Relaxed structures: amorphous SiO2/HfO2 with an oxide layer of 75% Gd and 25% P

Each slab has the added oxide between SiO2 below and HfO2 above. Learned potentials melted, quenched and relaxed it. DFT then relaxed only its middle, for up to 12 steps.

A slab (Gd6Hf24O110P2Si24), relaxed in r2SCAN:
166
Lattice="10.5 0 0 0 10.5 0 0 0 30" pbc="T T F"
O 2.502 4.258 5.293
O 5.231 5.897 5.515
O 10.445 3.09 5.711
Si 3.899 4.96 5.942
O 7.493 2.953 6.136
O 7.966 6.501 6.171
Si 1.437 3.488 6.306
O 4.702 3.563 6.27
Si 9.06 3.06 6.651
Si 6.396 6.218 6.659
O 0.376 6.528 6.684
O 3.147 6.063 6.915
O 2.119 2.193 6.97
Si 6.14 3.351 7.019
Si 9.309 6.097 7.054
O 9.16 4.525 7.296
O 5.918 7.503 7.514
O 6.425 4.864 7.596
Si 1.668 5.991 7.605
O 9.197 1.808 7.685
O 1.319 4.409 7.665
O 5.834 2.175 8.088
O 3.481 0.656 8.335
O 5.696 10.062 8.253
Si 2.323 1.757 8.522
O 9.209 6.753 8.503
Si 6.169 8.598 8.674
Si 5.029 0.92 8.753
O 7.749 8.847 8.865
O 0.892 1.212 9.044
O 1.892 6.64 9.085
Si 9.854 1.72 9.167
Si 8.654 7.739 9.648
O 2.903 2.681 9.754
O 9.256 0.482 10.008
O 5.415 8.041 9.987
O 9.781 3.017 10.122
O 5.008 1.219 10.365
O 9.801 8.485 10.485
O 0.31 5.287 10.641
Si 1.689 6.145 10.615
O 7.673 6.992 10.73
O 2.945 5.13 10.887
Si 3.791 2.111 10.992
Si 9.962 9.985 11.087
Si 6.134 7.223 11.187
Si 10.085 4.045 11.338
O 1.057 10.197 11.34
O 5.451 5.783 11.47
O 1.682 7.249 11.734
O 4.47 3.3 11.887
Si 4.134 4.938 11.931
O 8.658 4.468 11.983
O 3.021 1.228 12.111
O 3.568 9.17 12.148
Si 2.329 10.24 12.333
O 9.123 10.274 12.425
O 5.98 8.162 12.508
O 0.472 3.538 12.634
Si 4.746 8.911 13.273
O 3.761 5.335 13.445
Si 8.064 4.579 13.472
O 6.571 4.009 13.595
Si 8.46 0.171 13.843
O 7.456 1.405 13.826
Gd 1.941 7.159 13.834
O 1.862 9.954 13.836
Gd 5.446 2.029 13.982
O 7.851 6.117 13.986
O 4.951 10.281 14.097
Si 0.33 3.967 14.236
O 10.389 8.222 14.151
O 4.266 7.819 14.434
O 7.739 9.321 14.414
O 9.136 3.855 14.52
O 0.751 5.485 14.532
Gd 5.513 5.558 14.809
O 9.683 0.556 14.883
Hf 8.678 7.748 14.938
O 0.861 2.913 15.315
Hf 0.727 9.825 15.484
O 5.119 3.397 15.67
O 1.81 8.122 16.034
Gd 4.103 9.312 16.229
O 2.455 0.278 16.297
O 7.06 7.068 16.298
Gd 9.645 2.26 16.422
O 9.701 8.518 16.54
O 5.687 0.203 16.949
O 5.364 5.603 17.185
Hf 0.55 7.191 17.31
O 0.235 0.43 17.353
O 9.653 5.791 17.523
P 6.166 6.879 17.53
O 8.215 0.845 17.647
Gd 5.082 3.423 17.771
O 5.262 8.043 17.758
O 2.246 6.131 17.891
Si 6.747 0.267 18.119
Hf 2.199 0.609 18.259
O 3.282 2.265 18.421
O 3.065 9.339 18.419
O 10.062 3.304 18.711
O 7.198 3.739 18.823
O 7.007 6.606 18.823
O 0.157 8.401 18.887
O 7.421 9.438 18.938
Hf 9.498 10.255 18.916
Hf 8.805 4.904 19.062
O 6.113 1.294 19.241
P 2.735 5.877 19.321
O 3.501 4.563 19.417
O 0.667 0.713 19.723
O 3.622 7 19.821
O 1.396 5.928 20.166
O 3.313 0.569 20.301
O 8.753 1.158 20.293
Hf 3.588 9.013 20.293
O 8.93 6.422 20.411
Hf 7.302 7.978 20.405
Hf 10.455 2.406 20.48
Hf 3.523 2.534 20.487
Hf 7.166 2.469 20.477
Hf 0.182 7.473 20.666
O 1.754 3.231 21.02
O 5.354 3.273 20.998
O 8.831 3.693 20.983
O 5.533 8.814 20.967
O 9.007 8.912 20.952
O 1.774 8.736 21.079
O 0.113 2.342 22.658
O 3.61 2.342 22.659
O 7.112 2.345 22.657
O 0.114 7.593 22.66
O 3.612 7.593 22.661
O 7.115 7.594 22.66
O 0.119 4.87 22.855
O 3.617 4.869 22.855
O 7.118 4.871 22.852
O 0.117 10.118 22.854
O 3.616 10.118 22.855
O 7.117 10.12 22.852
Hf 1.867 3.754 23.144
Hf 5.367 3.756 23.142
Hf 8.867 3.756 23.142
Hf 1.866 9.005 23.146
Hf 5.366 9.006 23.144
Hf 8.866 9.006 23.145
Hf 0.117 1.091 24.242
Hf 3.617 1.092 24.243
Hf 7.118 1.092 24.241
Hf 0.119 6.341 24.245
Hf 3.619 6.339 24.245
Hf 7.119 6.341 24.244
O 1.863 2.384 24.617
O 5.364 2.386 24.613
O 8.864 2.386 24.614
O 1.864 7.634 24.62
O 5.365 7.635 24.616
O 8.867 7.635 24.618
O 1.87 5.193 24.669
O 5.37 5.194 24.668
O 8.868 5.194 24.668
O 1.868 10.443 24.669
O 5.369 10.444 24.667
O 8.867 10.444 24.668

A slab (Gd6Hf24O110P2Si24), relaxed in r2SCAN:
166
Lattice="10.5 0 0 0 10.5 0 0 0 29" pbc="T T F"
O 4.016 4.548 5.054
O 9.2 5.596 5.126
O 5.059 8.904 5.135
O 1.372 5.433 5.173
O 3.246 7.139 5.234
O 6.581 5.103 5.26
O 7.426 7.683 5.299
O 5.934 2.507 5.418
O 7.062 10.428 5.372
O 8.515 2.015 5.521
O 2.529 9.743 5.512
Si 2.9 5.617 5.641
O 0.161 3.307 5.694
Si 5.436 4.038 5.726
Si 7.759 6.128 5.708
O 0.315 0.647 5.824
Si 0.003 4.905 5.847
Si 3.629 8.592 5.806
Si 6.535 8.962 5.801
Si 7.073 1.446 5.952
Si 9.963 1.967 6.224
Si 1.467 10.311 6.597
O 5.168 4.098 7.341
O 2.956 5.472 7.267
O 7.894 6.068 7.32
O 0.84 8.974 7.316
O 10.377 5.223 7.446
O 3.792 8.636 7.442
O 6.391 8.9 7.44
O 7.075 1.338 7.57
O 2.117 0.875 7.671
O 9.82 1.981 7.844
O 5.305 6.587 7.8
O 4.625 1.343 8.15
Si 4.356 5.309 8.065
Si 5.158 8.145 8.183
Si 9.157 5.873 8.299
O 9.604 7.358 8.732
Si 0.014 8.725 8.743
Si 6.101 1.533 8.803
O 9.539 10.063 8.765
Si 3.22 1.03 8.884
Si 9.774 1.091 9.189
O 8.536 4.855 9.417
O 6.365 3.013 9.468
O 3.843 5.211 9.575
O 4.966 8.255 9.782
O 6.407 0.351 9.862
O 3.029 2.291 9.892
O 3.466 10.294 9.906
O 8.588 1.745 10.097
Si 7.184 4.263 10.068
O 0.784 8.642 10.134
O 0.508 1.193 10.281
O 6.166 5.4 10.548
Si 4.342 9.317 10.861
Si 4.581 5.25 11.002
Si 6.999 10.262 11.28
O 8.361 9.488 11.42
Si 3.374 2.477 11.478
Si 8.345 2.185 11.627
O 7.747 3.71 11.552
O 4.274 3.805 11.684
O 5.633 9.594 11.836
Si 0.611 1.58 11.859
Gd 10.245 8.382 12.004
O 3.248 8.892 11.988
O 4.138 6.276 12.115
O 7.213 1.179 12.224
O 4.253 1.379 12.239
O 1.876 2.538 12.159
O 9.349 6.438 12.219
O 9.763 2.409 12.335
O 0.59 0.345 12.911
Hf 8.188 5.197 13.045
O 6.531 6.075 13.368
O 1.522 8.028 13.441
P 2.844 8.723 13.472
Hf 5.491 1.599 13.845
Hf 4.702 5.99 14.053
O 6.636 3.118 14.175
O 3.939 7.886 14.25
O 2.891 10.044 14.256
O 3.339 4.598 14.725
O 9.029 4.631 14.69
O 6.082 0.025 14.829
Hf 0.798 0.881 14.903
O 4.134 2.002 15.264
O 9.973 7.378 15.325
O 9.513 1.176 15.356
O 1.656 2.671 15.54
Si 3.199 3.266 15.665
O 0.747 9.571 15.722
O 5.715 5.643 15.792
Gd 0.208 5.198 16.007
Gd 4.263 9.394 16.139
Gd 7.37 3.964 16.182
Gd 7.674 0.194 16.314
P 10.423 8.423 16.323
O 3.66 7.403 17.007
O 6.683 1.968 17.149
O 9.26 9.057 17.131
O 3.818 3.747 17.17
O 6.17 9.368 17.348
O 9.167 4.69 17.411
O 0.793 7.679 17.369
Hf 4.814 5.887 17.559
O 1.24 4.534 17.825
O 2.865 9.675 17.835
O 6.183 4.372 18.135
Hf 5.1 2.387 18.417
O 3 1.915 18.747
O 5.994 6.953 18.797
Hf 2.417 7.592 18.788
O 3.41 5.819 19.027
O 5.091 0.516 19.223
Hf 2.576 3.949 19.193
Hf 10.043 4.816 19.307
Gd 9.815 8.192 19.341
Hf 6.071 9.053 19.272
O 8.617 6.322 19.52
Hf 3.071 0.049 19.557
O 0.806 6.462 19.557
Hf 6.961 5.308 19.733
O 4.166 8.666 19.931
O 1.381 9.043 19.886
O 4.615 3.505 19.973
O 8.198 3.775 19.971
O 7.88 8.928 19.976
O 0.892 3.451 20.065
O 2.805 4.836 21.622
O 6.307 4.837 21.621
O 9.805 4.836 21.621
O 2.804 10.088 21.634
O 6.306 10.087 21.631
O 9.803 10.088 21.636
O 2.805 2.308 21.821
O 6.302 2.309 21.822
O 9.803 2.309 21.823
O 2.805 7.562 21.826
O 6.303 7.561 21.825
O 9.805 7.561 21.826
Hf 1.054 3.422 22.103
Hf 4.554 3.422 22.105
Hf 8.053 3.423 22.104
Hf 1.054 8.676 22.118
Hf 4.555 8.674 22.116
Hf 8.054 8.675 22.117
Hf 2.804 0.839 23.216
Hf 6.303 0.837 23.215
Hf 9.802 0.841 23.217
Hf 2.804 6.084 23.208
Hf 6.303 6.084 23.208
Hf 9.803 6.083 23.208
O 1.054 1.984 23.633
O 4.552 1.982 23.636
O 8.052 1.984 23.634
O 1.054 4.788 23.578
O 4.555 4.788 23.578
O 8.056 4.789 23.578
O 1.054 7.228 23.637
O 4.553 7.228 23.638
O 8.052 7.229 23.637
O 1.055 10.042 23.593
O 4.558 10.04 23.59
O 8.052 10.042 23.592

A slab (Gd6Hf24O110P2Si24), relaxed in r2SCAN:
166
Lattice="10.5 0 0 0 10.5 0 0 0 29" pbc="T T F"
O 6.726 3.791 5.028
O 4.233 2.712 5.098
O 1.91 1.123 5.487
O 9.252 4.657 5.524
Si 5.255 3.833 5.713
O 4.84 5.424 5.692
O 0.233 6.815 5.841
O 0.331 9.541 5.863
Si 3.357 1.663 6.014
Si 7.985 3.82 6.056
O 4.16 0.255 6.242
O 8.543 8.26 6.316
O 8.288 2.269 6.374
Si 10.364 5.351 6.479
Si 10.164 8.204 6.476
Si 1.011 0.326 6.589
O 1.026 4.237 6.622
O 6.202 9.382 6.715
O 4.175 7.852 6.848
Si 4.406 6.244 7.057
Si 4.647 9.438 7.095
O 10.489 1.35 7.294
O 2.946 2.609 7.295
O 5.408 3.419 7.309
O 7.623 4.59 7.446
O 3.037 5.492 7.448
Si 7.622 9.087 7.369
Si 8.918 1.454 7.612
Si 2.288 4.052 7.623
O 8.337 10.475 7.706
O 1.908 10.267 7.813
O 9.9 5.67 8.011
O 10.433 8.205 8.09
Si 6.268 4.406 8.299
O 5.475 5.844 8.266
O 4.267 9.809 8.636
O 7.386 8.302 8.755
O 8.599 2.178 9.01
Si 10.288 6.881 9.017
O 2.039 3.752 9.241
Si 2.77 10.202 9.163
O 6.418 3.962 9.84
O 2.377 1.079 9.905
O 1.059 6.859 10.033
O 9.047 6.882 10.065
O 4.282 2.654 10.198
Si 7.67 7.726 10.226
O 2.454 9.018 10.181
Si 2.673 2.624 10.252
Si 8.315 1.874 10.549
O 6.423 6.907 10.729
O 6.735 1.563 10.768
Si 5.718 2.84 10.863
Si 1.429 8.12 11.007
O 9.259 0.684 11.067
O 8.001 8.894 11.342
O 8.746 3.206 11.367
O 0.151 9.045 11.387
O 2.181 2.881 11.777
Si 9.274 9.741 11.791
O 5.683 3.446 12.328
Gd 6.383 5.513 12.281
O 2.159 7.672 12.384
Si 9.106 3.579 12.888
O 0.187 3.881 13.071
Si 1.444 2.846 13.201
O 8.251 4.854 13.336
O 9.145 10.124 13.421
O 0.736 1.335 13.483
O 0.025 7.296 13.615
O 5.147 6.402 13.725
P 1.482 7.67 13.835
O 8.782 2.259 13.857
O 4.127 0.641 13.956
Si 9.777 0.978 14.137
O 5.549 9.043 14.332
O 2.3 2.996 14.548
O 1.73 9.045 14.455
O 2.199 6.542 14.568
Si 5.64 7.413 14.821
P 5.116 10.439 14.848
O 7.266 7.335 15.046
O 6.449 0.673 15.12
Gd 9.292 6.037 15.054
Gd 2.272 0.57 15.4
O 9.939 0.583 15.685
Gd 6.54 2.943 15.677
Gd 8.11 9.322 15.692
Gd 2.424 4.89 15.912
O 0.246 4.57 16
O 8.09 4.303 16.098
O 9.721 7.922 16.088
O 4.82 4.251 16.193
O 4.79 7.353 16.182
O 4.345 10.297 16.183
O 2.902 1.478 17.414
Hf 9.516 3.939 17.429
O 8.365 2.106 17.511
O 1.389 6.439 17.613
O 0.455 2.462 17.841
O 6.269 9.471 17.765
O 0.864 9.636 17.828
O 8.803 9.566 17.762
O 5.742 2.404 17.859
O 9.275 5.938 17.933
O 6.416 6.004 17.966
Hf 10.276 7.753 17.953
Hf 9.911 0.727 18.085
Hf 4.986 4.505 18.144
Hf 5.147 7.73 18.073
Hf 4.626 0.556 18.2
O 3.003 4.064 18.383
O 3.763 9.127 18.558
O 3.988 6.262 18.856
Hf 2.007 2.421 19.166
Hf 7.313 2.373 19.334
O 8.513 4.032 19.318
Hf 2.084 5.837 19.332
Hf 7.797 5.987 19.393
Hf 7.537 9.465 19.4
Hf 2.076 9.65 19.431
O 8.797 7.788 19.511
O 8.614 0.753 19.652
O 3.334 0.864 19.722
O 6.062 0.645 19.794
O 0.769 0.761 19.786
O 1.14 7.752 19.803
O 6.021 4.092 19.854
O 0.975 4.21 19.852
O 6.24 7.786 19.851
O 2.062 2.474 21.481
O 7.312 2.476 21.48
O 2.06 5.964 21.482
O 7.311 5.966 21.482
O 2.058 9.465 21.478
O 7.308 9.47 21.477
O 4.785 2.466 21.681
O 10.033 2.468 21.674
O 4.782 5.964 21.681
O 10.032 5.967 21.678
O 4.78 9.462 21.674
O 10.031 9.468 21.669
Hf 0.646 0.717 21.96
Hf 5.894 0.714 21.962
Hf 0.649 4.217 21.965
Hf 5.899 4.216 21.968
Hf 0.645 7.716 21.961
Hf 5.894 7.714 21.964
Hf 3.31 2.463 23.068
Hf 8.56 2.466 23.064
Hf 3.308 5.961 23.069
Hf 8.56 5.966 23.067
Hf 3.307 9.46 23.065
Hf 8.559 9.466 23.06
O 2.012 0.718 23.434
O 7.263 0.72 23.434
O 2.015 4.216 23.442
O 7.266 4.219 23.444
O 2.011 7.713 23.437
O 7.264 7.721 23.435
O 4.452 0.708 23.487
O 9.704 0.714 23.485
O 4.458 4.212 23.494
O 9.708 4.215 23.488
O 4.453 7.714 23.492
O 9.704 7.72 23.486

A slab (Gd6Hf24O110P2Si24), relaxed in r2SCAN:
166
Lattice="10.5 0 0 0 10.5 0 0 0 30" pbc="T T F"
O 2.177 1.953 5.202
O 4.917 3.121 5.464
O 10.025 1.533 5.62
O 7.594 2.522 5.717
O 1.139 9.95 5.722
O 7.888 10.375 5.849
Si 1.027 1.058 5.981
Si 3.613 2.255 5.975
O 4.228 0.771 6.149
O 7.317 7.693 6.247
Si 8.544 1.323 6.265
Si 6.32 3.353 6.301
O 6.665 4.953 6.309
O 0.892 7.412 6.461
O 9.104 5.886 6.582
O 3.289 8.769 6.6
O 0.946 4.78 6.803
Si 1.653 8.799 6.769
Si 7.343 9.203 6.849
Si 7.544 6.204 6.889
Si 0.102 6.146 7.111
Si 4.272 9.977 7.119
O 5.803 9.532 7.241
O 3.107 3.1 7.275
O 1.308 1.248 7.586
O 6.145 2.661 7.78
Si 2.081 4.221 7.811
O 8.712 1.345 7.91
O 8.376 9.32 8.13
O 3.034 5.487 8.166
O 1.35 9.315 8.311
O 3.615 0.023 8.504
O 7.179 6.339 8.468
Si 2.012 0.276 8.698
O 10.498 6.438 8.691
Si 8.544 0.18 9.034
O 1.209 3.999 9.169
Si 5.757 3.02 9.382
O 4.765 4.327 9.628
Si 3.784 5.615 9.587
O 4.848 6.83 9.777
Si 6.48 6.879 9.819
O 7.156 0.337 9.851
Si 0.809 5.465 9.862
O 9.743 0.19 10.071
O 7.17 3.215 10.075
O 1.741 0.779 10.182
O 4.805 1.943 10.189
O 6.878 8.335 10.357
O 2.388 5.782 10.53
O 7.171 5.909 10.958
Si 6.655 9.793 10.987
Si 0.361 0.847 11.074
O 10.397 5.134 11.132
O 5.092 10.089 11.321
O 0.038 2.408 11.397
Gd 8.63 3.638 11.511
Si 4.752 1.163 11.594
O 7.502 10.144 12.342
O 0.455 0.035 12.421
O 3.392 1.308 12.475
P 7.296 6.154 12.515
O 5.945 1.71 12.575
Gd 1.28 3.925 12.702
O 8.664 6.868 12.667
O 6.201 7.053 12.983
O 7.348 4.761 13.055
Si 7.032 0.816 13.401
O 8.284 1.946 13.538
O 0.546 7.619 13.459
O 3.29 7.474 13.603
O 9.844 3.767 13.688
Si 9.498 7.381 14.004
Si 3.006 1.314 14.074
O 1.843 2.455 14.209
Si 1.887 7.038 14.182
O 1.768 5.41 14.396
Gd 10.406 10.304 14.447
O 8.947 8.766 14.534
P 9.061 2.854 14.636
O 6.674 0.231 14.812
Gd 5.059 7.438 14.819
O 2.273 10.483 14.763
O 4.147 1.733 15.102
O 9.48 6.242 15.125
O 9.961 1.852 15.346
O 8.17 3.6 15.573
O 1.773 7.529 15.778
O 4.421 9.093 16.073
O 4.039 5.999 16.287
O 6.61 6.049 16.339
Gd 5.329 0.586 16.499
Gd 1.581 2.015 16.574
Hf 1.894 5.446 16.612
Hf 2.502 9.295 16.562
Hf 8.585 5.499 16.713
O 0.655 10.205 16.714
O 0.119 4.475 17.136
O 2.793 3.775 17.254
Si 5.308 5.899 17.322
O 3.196 0.557 17.587
O 6.649 1.483 18.054
O 0.008 1.771 18.138
O 8.791 6.886 18.063
O 5.311 4.508 18.171
O 8.262 4.243 18.318
O 1.922 6.279 18.321
O 5.216 7.128 18.356
O 2.027 8.973 18.527
O 8.787 9.964 18.609
Hf 0.211 10.254 18.717
Hf 6.729 3.197 19.038
Hf 10.088 3.471 18.962
Hf 3.412 3.971 19.23
O 5.336 9.883 19.185
Hf 7.233 0.119 19.529
O 4.815 2.524 19.65
O 1.577 3.326 19.559
Hf 3.382 10.287 19.593
O 8.414 2.105 19.758
O 1.586 0.689 19.973
Hf 1.718 7.321 19.98
Hf 8.802 7.312 19.967
O 0.012 8.484 19.994
Hf 5.46 7.718 20.194
O 3.383 5.693 20.303
O 10.341 5.868 20.292
O 7.245 8.671 20.328
O 6.867 6.085 20.381
O 3.458 8.432 20.454
O 6.79 3.439 21.147
O 10.236 3.41 21.128
O 3.606 0.78 21.421
O 6.827 0.891 21.441
Hf 1.457 2.226 21.449
O 3.29 3.326 21.374
O 10.187 0.996 21.564
Hf 5.037 2.425 21.771
Hf 8.59 2.398 21.795
O 1.579 6.823 22.075
O 5.081 6.822 22.069
O 8.593 6.819 22.074
Hf 3.351 5.288 22.272
Hf 6.855 5.286 22.271
Hf 10.351 5.285 22.273
O 5.089 9.395 22.74
O 1.6 4.3 22.77
O 5.101 4.302 22.769
O 8.599 4.296 22.779
O 1.584 9.393 22.751
O 8.584 9.389 22.754
Hf 3.331 10.494 23.289
Hf 6.832 10.494 23.3
Hf 10.33 10.492 23.299
O 1.589 1.33 23.454
O 5.088 1.33 23.456
O 8.591 1.326 23.472
Hf 1.587 7.725 23.88
Hf 5.087 7.73 23.875
Hf 8.59 7.722 23.882
O 3.34 6.475 24.012
O 6.841 6.477 24.009
O 10.341 6.471 24.018
O 3.342 8.916 24.592
O 6.83 8.915 24.6
O 10.336 8.912 24.6

A slab (Gd6Hf24O110P2Si24), relaxed in r2SCAN:
166
Lattice="10.5 0 0 0 10.5 0 0 0 29" pbc="T T F"
O 7.251 0.693 5.017
O 0.292 7.362 5.048
O 4.544 0.043 5.101
O 9.718 9.804 5.133
O 3.735 7.748 5.242
O 1.915 9.595 5.173
O 5.562 2.706 5.491
O 0.119 4.393 5.466
Si 0.486 8.895 5.617
Si 3.477 9.357 5.623
Si 8.717 0.44 5.749
Si 5.759 1.071 5.654
O 9.642 1.796 5.747
O 4.323 5.068 5.747
Si 0.344 5.976 5.944
Si 3.5 6.407 6.204
Si 5.507 4.121 6.363
O 1.92 6.02 6.422
Si 10.071 3.192 6.46
O 6.832 5.11 6.494
O 9.479 6.137 6.874
O 8.721 3.647 7.225
O 8.28 10.356 7.22
O 5.866 0.78 7.25
O 0.529 8.757 7.252
O 3.595 9.379 7.251
Si 8.234 5.179 7.362
O 4.152 6.838 7.631
O 6.113 8.684 7.637
O 0.654 3.058 7.676
O 5.189 3.599 7.871
Si 6.819 10.139 7.904
Si 4.563 8.34 8.055
O 0.574 0.648 8.248
Si 0.458 9.596 8.624
O 7.836 5.637 8.868
Si 0.503 2.071 8.984
O 7.077 2.668 9.388
Si 5.552 3.163 9.397
O 1.753 9.036 9.403
O 9.633 9.253 9.462
O 6.805 10.3 9.527
O 4.306 8.65 9.624
O 9.599 1.964 9.75
O 4.396 2.089 9.793
O 1.749 2.314 10.031
O 6.849 7.799 9.954
Si 7.742 6.501 10.207
Si 2.978 9.157 10.423
Si 8.257 2.513 10.528
O 5.43 4.253 10.628
Si 3.13 1.767 10.72
O 9.249 7.011 10.71
Si 6.756 9.22 10.736
O 3.086 0.183 10.942
Si 9.569 8.636 10.946
O 8.782 3.944 11.028
O 7.15 5.921 11.597
O 8.219 9.275 11.611
O 7.634 1.594 11.687
O 2.846 8.213 11.73
O 0.477 8.899 11.653
Si 5.921 4.921 12.04
O 5.75 9.345 11.975
O 3.325 2.45 12.233
O 1.293 6.206 12.171
Gd 9.738 5.24 12.344
O 4.627 5.784 12.565
Si 1.302 7.805 12.606
O 6.572 4.042 13.242
Gd 2.609 4.691 13.167
O 0.562 3.695 13.306
Gd 7.327 0.311 13.365
O 10.179 7.666 13.439
Gd 4.544 7.909 13.376
O 9.381 0.694 13.805
Si 3.331 1.782 13.826
O 1.846 1.229 14.019
O 2.192 7.992 13.976
O 4.406 0.607 14.127
O 8.585 5.886 14.174
Hf 0.058 2.031 14.376
O 3.588 3.183 14.667
Si 9.494 7.131 14.766
O 6.123 8.953 14.752
Hf 7.408 4.5 15.059
O 2.97 5.76 15.189
O 5.733 5.79 15.219
O 8.949 3.122 15.344
O 0.24 6.452 15.645
O 6.755 0.966 15.684
O 8.679 7.867 15.935
Hf 4.958 10.082 15.867
Hf 2.13 7.461 15.957
O 3.856 8.432 15.962
O 5.977 3.32 16.101
O 0.871 9.159 16.121
Hf 4.245 4.572 16.195
O 0.538 1.199 16.353
Gd 6.486 7.357 16.638
P 6.116 1.907 16.744
O 7.952 5.553 16.823
O 4.713 1.375 16.981
P 0.762 10.328 17.065
Gd 9.18 2.111 17.418
Hf 9.727 6.263 17.419
O 5.855 9.416 17.611
O 2.949 4.293 17.692
O 5.285 5.536 17.741
O 7.019 2.025 17.938
O 10.023 4.385 17.936
O 1.696 6.859 17.87
O 9.954 10.25 17.92
O 2.024 10.336 17.949
O 9.526 7.509 18.923
Hf 2.516 5.497 19.106
O 6.665 7.389 19.188
O 3.92 8.01 19.402
O 9.587 2.229 19.475
Hf 6.001 5.601 19.549
Hf 5.835 9.155 19.581
Hf 9.485 9.261 19.733
Hf 2.699 9.478 19.745
Hf 9.635 4.056 19.867
O 7.683 9.994 20.119
O 7.823 4.915 20.153
O 0.885 5.076 20.193
O 4.195 5.284 20.244
O 4.318 10.46 20.205
O 0.771 9.915 20.29
O 2.543 3.774 21.888
O 6.042 3.772 21.886
O 9.54 3.774 21.889
O 2.544 9.024 21.885
O 6.041 9.021 21.887
O 9.54 9.024 21.884
O 6.041 1.047 22.081
O 9.541 1.05 22.08
O 2.543 1.05 22.081
O 2.541 6.299 22.079
O 6.041 6.296 22.081
O 9.541 6.298 22.08
Hf 0.79 5.184 22.372
Hf 4.29 5.183 22.369
Hf 7.79 5.183 22.372
Hf 0.791 10.436 22.368
Hf 4.291 10.433 22.372
Hf 7.791 10.433 22.371
Hf 2.543 2.519 23.472
Hf 6.042 2.518 23.47
Hf 9.542 2.519 23.471
Hf 2.542 7.769 23.468
Hf 6.042 7.767 23.47
Hf 9.542 7.769 23.468
O 0.791 3.812 23.844
O 4.292 3.81 23.843
O 7.789 3.81 23.844
O 0.791 9.062 23.837
O 4.291 9.06 23.844
O 7.792 9.06 23.843
O 0.791 1.371 23.896
O 4.292 1.369 23.898
O 7.792 1.369 23.897
O 0.791 6.622 23.895
O 4.29 6.619 23.894
O 7.792 6.619 23.896
